Relaxed crystal structures

EuTh2B6C3 (R-3m), relaxed in r2SCAN:
{"group": "R-3m", "cell": {"a": 6.698, "c": 11.511}, "sites": [["Eu", "3a", 0, 0, 0], ["Th", "6c", 0, 0, 0.3117], ["B", "18g", 0.2771, 0, 0.5], ["C", "9d", 0.5, 0, 0.5]]}

VTcBC (Cmcm), relaxed in r2SCAN:
{"group": "Cmcm", "cell": {"a": 2.971, "b": 17.13, "c": 2.977}, "sites": [["Tc", "4c", 0, 0.0729, 0.25], ["V", "4c", 0, 0.307, 0.25], ["B", "4c", 0, 0.4698, 0.25], ["C", "4c", 0, 0.1915, 0.25]]}

MoTcB2C (P63mc), relaxed in r2SCAN:
{"group": "P6_3mc", "cell": {"a": 2.895, "c": 13.158}, "sites": [["Mo", "2b", "1/3", "2/3", 0.1069], ["Tc", "2b", "1/3", "2/3", 0.8935], ["B", "2b", "1/3", "2/3", 0.7265], ["B", "2b", "1/3", "2/3", 0.277], ["C", "2b", "1/3", "2/3", 0.4966]]}

MoOsB2C (P63mc), relaxed in PBE:
{"group": "P6_3mc", "cell": {"a": 2.913, "c": 13.11}, "sites": [["Mo", "2b", "1/3", "2/3", 0.1069], ["Os", "2b", "1/3", "2/3", 0.892], ["B", "2b", "1/3", "2/3", 0.7233], ["B", "2b", "1/3", "2/3", 0.276], ["C", "2b", "1/3", "2/3", 0.4972]]}
